Relaxed structures: I4/mmm CsAuCl3(001) on I-42m Cu2WS4(001)

1 cell of CsAuCl3(001) on 2 of Cu2WS4(001), with [010] along [110]; the film is strained by +4.2% and +4.2% in the plane and −1.1% along its normal. The learned potential PET-MAD placed the film on the substrate, for up to three pairs of terminations. DFT then relaxed up to 6 Å on each side of the interface, with the rest of the substrate held and the rest of the film rigid, and the same atoms of each slab alone.

The interface (10 Au, 30 Cl, 10 Cs, 16 Cu, 32 S and 8 W atoms), relaxed in r2SCAN+rVV10:
106
Lattice="5.3975 5.3975 0 -5.3975 5.3975 0 0 0 60.48" pbc="T T F"
S 1.407 1.408 7.01
S -1.409 3.987 7.01
S 3.988 3.987 7.01
S 1.407 6.806 7.01
Cu 0 2.694 8.313
W 2.698 2.698 8.297
Cu -2.701 5.398 8.309
Cu 2.697 5.398 8.309
Cu 0 8.092 8.313
W 2.698 8.096 8.297
S 1.409 3.984 9.596
S -1.416 6.807 9.596
S 3.982 6.808 9.596
S 1.409 9.381 9.596
S 1.288 1.288 12.128
S -1.288 4.109 12.128
S 4.109 4.109 12.128
S 1.288 6.685 12.128
W 0 0 13.416
Cu 0 2.699 13.416
Cu -2.699 5.397 13.416
W 0 5.397 13.416
Cu 2.699 5.397 13.416
Cu 0 8.096 13.416
S -1.288 1.288 14.705
S -4.109 4.109 14.705
S 1.288 4.109 14.705
S -1.288 6.685 14.705
S 1.411 1.411 17.18
S -1.411 3.987 17.18
S 3.987 3.987 17.18
S 1.411 6.808 17.18
W -2.699 2.699 18.469
Cu 0 2.699 18.469
W 2.699 2.699 18.469
Cu -2.699 5.397 18.469
Cu 2.699 5.397 18.469
Cu 0 8.096 18.469
S -1.411 1.411 19.757
S -3.987 3.987 19.757
S 1.411 3.987 19.757
S -1.411 6.808 19.757
S 1.288 1.29 22.279
S -1.282 4.119 22.263
S 4.117 4.118 22.3
S 1.3 6.699 22.281
W 0.007 0.01 23.59
Cu -0.006 2.706 23.556
Cu -2.694 5.395 23.557
W 0.004 5.404 23.559
Cu 2.705 5.412 23.582
Cu 0.014 8.105 23.583
S -1.277 1.308 24.872
S -4.093 4.124 24.873
S 1.287 4.114 24.856
S -1.285 6.687 24.857
Cl 3.958 3.968 27.279
Cs 1.323 6.715 27.586
Au 3.989 3.989 29.568
Cl -1.386 1.67 29.722
Cl -3.73 4.016 29.712
Au -1.392 4.009 29.698
Cl 0.945 4.006 29.709
Cl -1.394 6.345 29.7
Cl -1.382 9.405 31.864
Cs 1.306 1.321 32.283
Cs 1.309 6.725 32.403
Cl -1.382 4.026 32.703
Au -1.384 4.031 34.993
Cl 1.651 4.044 34.998
Au 4.013 4.031 34.992
Cl 4.031 6.391 34.991
Cl -1.4 7.066 34.991
Cl 0.979 9.411 34.998
Cl -1.385 4.031 37.283
Cs 1.312 1.335 37.657
Cs 1.313 6.732 37.656
Cl 4.015 4.026 38.033
Cl -1.4 1.668 40.321
Cl -3.747 4.044 40.328
Au -1.385 4.031 40.323
Cl 0.979 4.014 40.328
Au 4.013 4.031 40.323
Cl -1.367 6.391 40.321
Cl 4.013 4.031 42.614
Cs 1.313 1.334 42.986
Cs 1.312 6.732 42.988
Cl -1.382 4.026 43.364
Au -1.384 4.031 45.654
Cl 1.651 4.044 45.658
Au 4.013 4.031 45.653
Cl 4.031 6.391 45.652
Cl -1.4 7.066 45.652
Cl 0.979 9.411 45.659
Cl -1.385 4.031 47.944
Cs 1.314 6.727 48.246
Cs 1.312 1.329 48.352
Cl -1.37 9.408 48.817
Cl -1.388 1.674 50.952
Cl -3.731 4.021 50.966
Au -1.38 4.026 50.976
Cl 0.971 4.027 50.957
Cl -1.373 6.376 50.96
Au -1.373 9.419 51.12
Cs 1.319 6.725 53.091
Cl 4.017 4.024 53.42

The strained slab of I4/mmm CsAuCl3(001) alone (10 Au, 30 Cl and 10 Cs atoms), relaxed in r2SCAN+rVV10:
50
Lattice="5.3975 5.3975 0 -5.3975 5.3975 0 0 0 40.32" pbc="T T F"
Cl 4.019 4.022 7.083
Cs 1.332 6.71 7.404
Au -1.375 9.412 9.373
Cl -3.715 4.017 9.539
Au -1.377 4.017 9.536
Cl 0.961 4.017 9.547
Cl -1.376 6.355 9.532
Cl -1.379 1.678 9.555
Cl -1.372 9.405 11.672
Cs 1.32 1.324 12.116
Cs 1.316 6.73 12.239
Cl -1.379 4.035 12.54
Au -1.381 4.04 14.83
Au 4.016 4.04 14.829
Cl 1.654 4.053 14.834
Cl 4.035 6.399 14.828
Cl -1.397 7.074 14.828
Cl 0.982 9.42 14.835
Cl -1.381 4.04 17.12
Cs 1.315 1.343 17.494
Cs 1.317 6.741 17.492
Cl 4.019 4.035 17.87
Cl -1.397 1.677 20.158
Au -1.381 4.04 20.159
Cl 0.982 4.023 20.165
Au 4.017 4.04 20.16
Cl -3.743 4.053 20.165
Cl -1.363 6.399 20.158
Cl 4.016 4.04 22.45
Cs 1.317 1.343 22.823
Cs 1.315 6.741 22.824
Cl -1.379 4.035 23.2
Au -1.381 4.04 25.49
Au 4.016 4.04 25.489
Cl 1.654 4.053 25.495
Cl 4.035 6.399 25.488
Cl -1.397 7.074 25.488
Cl 0.982 9.42 25.495
Cl -1.381 4.04 27.78
Cs 1.318 6.736 28.083
Cs 1.315 1.338 28.189
Cl -1.366 9.417 28.653
Cl -1.385 1.683 30.789
Cl -3.727 4.03 30.802
Au -1.377 4.035 30.812
Cl 0.975 4.036 30.793
Cl -1.37 6.385 30.796
Au 4.028 4.03 30.956
Cs 1.323 6.734 32.928
Cl 4.021 4.033 33.257
